Relaxed crystal structures

Na2Cr3Si2O8 (P4), relaxed in r2SCAN+U:
{"group": "P4", "cell": {"a": 5.543, "c": 5.972}, "sites": [["Cr", "1a", 0, 0, 0.21], ["Cr", "1a", 0, 0, 0.7885], ["Cr", "1b", 0.5, 0.5, 0.1726], ["Si", "2c", 0, 0.5, -0.0069], ["Na", "2c", 0, 0.5, 0.513], ["O", "4d", 0.3415, 0.1603, 0.1865], ["O", "4d", 0.3223, 0.8555, 0.8237]]}

Cr3Si2O7 (P-3m1), relaxed in r2SCAN+U:
{"group": "P-3m1", "cell": {"a": 5.561, "c": 6.563}, "sites": [["Cr", "3e", 0.5, 0, 0], ["Si", "2c", 0, 0, 0.256], ["O", "1b", 0, 0, 0.5], ["O", "6i", 0.1607, 0.8393, 0.1737]]}

Na2Cr3Si2O8 (I4), relaxed in r2SCAN+U:
{"group": "I4", "cell": {"a": 5.543, "c": 11.953}, "sites": [["Cr", "2a", 0, 0, 0.103], ["Cr", "2a", 0, 0, 0.8963], ["Cr", "2a", 0, 0, 0.5914], ["Si", "4b", 0, 0.5, -0.0027], ["Na", "4b", 0, 0.5, 0.2576], ["O", "8c", 0.3424, 0.161, 0.0943], ["O", "8c", 0.3229, 0.8548, 0.9128]]}
